Relaxed structures: LaPd4Cu

In LaPd4Cu, every Cu atom was replaced by Pt or Au. Each began in the structure of LaPd4Cu, and the atoms and the lattice relaxed within its symmetry.

LaPd4Cu (Cmmm), relaxed in PBEsol:
{"group": "Cmmm", "cell": {"a": 5.405, "b": 8.758, "c": 4.39}, "sites": [["Cu", "2c", 0, 0.5, 0.5], ["La", "2a", 0, 0, 0], ["Pd", "4f", 0.25, 0.25, 0.5], ["Pd", "4i", 0, 0.339, 0]]}

LaPd4Cu (Cmmm), relaxed in r2SCAN+SOC:
{"group": "Cmmm", "cell": {"a": 5.47, "b": 8.794, "c": 4.433}, "sites": [["Cu", "2c", 0, 0.5, 0.5], ["La", "2a", 0, 0, 0], ["Pd", "4f", 0.25, 0.25, 0.5], ["Pd", "4i", 0, 0.3396, 0]]}

LaPd4Cu (Cmmm), relaxed in HSE06:
{"group": "Cmmm", "cell": {"a": 5.491, "b": 8.766, "c": 4.473}, "sites": [["Cu", "2c", 0, 0.5, 0.5], ["La", "2a", 0, 0, 0], ["Pd", "4f", 0.25, 0.25, 0.5], ["Pd", "4i", 0, 0.3386, 0]]}

LaPd4Cu (Cmmm), relaxed in HSE12s+SOC:
{"group": "Cmmm", "cell": {"a": 5.498, "b": 8.75, "c": 4.481}, "sites": [["Cu", "2c", 0, 0.5, 0.5], ["La", "2a", 0, 0, 0], ["Pd", "4f", 0.25, 0.25, 0.5], ["Pd", "4i", 0, 0.3385, 0]]}

LaPd4Pt (Cmmm), relaxed in r2SCAN+SOC:
{"group": "Cmmm", "cell": {"a": 5.359, "b": 9.239, "c": 4.468}, "sites": [["La", "2a", 0, 0, 0], ["Pd", "4f", 0.25, 0.25, 0.5], ["Pd", "4i", 0, 0.3367, 0], ["Pt", "2c", 0, 0.5, 0.5]]}

LaPd4Pt (Cmmm), relaxed in HSE12s+SOC:
{"group": "Cmmm", "cell": {"a": 5.338, "b": 9.153, "c": 4.529}, "sites": [["La", "2a", 0, 0, 0], ["Pd", "4f", 0.25, 0.25, 0.5], ["Pd", "4i", 0, 0.3384, 0], ["Pt", "2c", 0, 0.5, 0.5]]}

LaPd4Au (Cmmm), relaxed in PBEsol:
{"group": "Cmmm", "cell": {"a": 5.308, "b": 9.313, "c": 4.471}, "sites": [["Au", "2c", 0, 0.5, 0.5], ["La", "2a", 0, 0, 0], ["Pd", "4f", 0.25, 0.25, 0.5], ["Pd", "4i", 0, 0.3266, 0]]}

LaPd4Au (Cmmm), relaxed in r2SCAN+SOC:
{"group": "Cmmm", "cell": {"a": 5.361, "b": 9.361, "c": 4.515}, "sites": [["Au", "2c", 0, 0.5, 0.5], ["La", "2a", 0, 0, 0], ["Pd", "4f", 0.25, 0.25, 0.5], ["Pd", "4i", 0, 0.3277, 0]]}

LaPd4Au (Cmmm), relaxed in HSE06:
{"group": "Cmmm", "cell": {"a": 5.39, "b": 9.318, "c": 4.546}, "sites": [["Au", "2c", 0, 0.5, 0.5], ["La", "2a", 0, 0, 0], ["Pd", "4f", 0.25, 0.25, 0.5], ["Pd", "4i", 0, 0.3289, 0]]}

LaPd4Au (Cmmm), relaxed in HSE12s+SOC:
{"group": "Cmmm", "cell": {"a": 5.4, "b": 9.282, "c": 4.547}, "sites": [["Au", "2c", 0, 0.5, 0.5], ["La", "2a", 0, 0, 0], ["Pd", "4f", 0.25, 0.25, 0.5], ["Pd", "4i", 0, 0.3304, 0]]}

LaPd4Au (Cmmm), held on the lattice of LaPd4Cu, relaxed in r2SCAN:
{"group": "Cmmm", "cell": {"a": 5.471, "b": 8.793, "c": 4.434}, "sites": [["Au", "2c", 0, 0.5, 0.5], ["La", "2a", 0, 0, 0], ["Pd", "4f", 0.25, 0.25, 0.5], ["Pd", "4i", 0, 0.3258, 0]]}

LaPd4Au (Cmmm), held on the lattice of LaPd4Cu, relaxed in PBEsol:
{"group": "Cmmm", "cell": {"a": 5.405, "b": 8.758, "c": 4.39}, "sites": [["Au", "2c", 0, 0.5, 0.5], ["La", "2a", 0, 0, 0], ["Pd", "4f", 0.25, 0.25, 0.5], ["Pd", "4i", 0, 0.3261, 0]]}

LaPd4Au (Cmmm), held on the lattice of LaPd4Cu, relaxed in r2SCAN+SOC:
{"group": "Cmmm", "cell": {"a": 5.47, "b": 8.794, "c": 4.433}, "sites": [["Au", "2c", 0, 0.5, 0.5], ["La", "2a", 0, 0, 0], ["Pd", "4f", 0.25, 0.25, 0.5], ["Pd", "4i", 0, 0.3266, 0]]}

LaPd4Au (Cmmm), held on the lattice of LaPd4Cu, relaxed in HSE06:
{"group": "Cmmm", "cell": {"a": 5.492, "b": 8.766, "c": 4.473}, "sites": [["Au", "2c", 0, 0.5, 0.5], ["La", "2a", 0, 0, 0], ["Pd", "4f", 0.25, 0.25, 0.5], ["Pd", "4i", 0, 0.3275, 0]]}

LaPd4Au (Cmmm), held on the lattice of LaPd4Cu, relaxed in HSE12s+SOC:
{"group": "Cmmm", "cell": {"a": 5.498, "b": 8.75, "c": 4.481}, "sites": [["Au", "2c", 0, 0.5, 0.5], ["La", "2a", 0, 0, 0], ["Pd", "4f", 0.25, 0.25, 0.5], ["Pd", "4i", 0, 0.3287, 0]]}
